Relaxed surfaces of SnGeS2 (Pmc21)

Miller indices refer to the conventional cell with roughly a = 3.8 Å, b = 11.2 Å, c = 4.4 Å. A slab's termination, or an adsorbate's site, needn't be the most stable one. Unless it was free, the lattice is the bulk crystal's, which may come from another functional.

A (010) slab (2 Ge, 4 S and 2 Sn atoms), relaxed in r2SCAN+rVV10:
8
Lattice="3.872 0 0 0 4.2559 0 0 0 22.5826" pbc="T T F"
Sn 0 1.644 7.143
S 1.936 4.143 7.595
S 0 2.116 9.676
Ge 1.936 3.66 9.947
Ge 1.936 1.532 12.636
S 0 4.244 12.907
S 1.936 2.015 14.988
Sn 0 3.772 15.439

A (010) slab (4 Ge, 8 S and 4 Sn atoms), relaxed in r2SCAN+rVV10 with the first 8 atoms held:
16
Lattice="3.872 0 0 0 4.2559 0 0 0 33.7186" pbc="T T F"
Ge 1.936 1.56 12.634
S 0 4.223 12.861
S 1.936 1.986 15.041
Sn 0 3.794 15.443
Sn 0 1.666 18.276
S 1.936 4.114 18.677
S 0 2.095 20.858
Ge 1.936 3.688 21.084
Sn 0 1.709 7.118
S 1.936 4.208 7.563
S 0 2.183 9.652
Ge 1.936 3.734 9.916
Ge 1.936 1.606 23.802
S 0 0.055 24.067
S 1.936 2.08 26.156
Sn 0 3.837 26.601
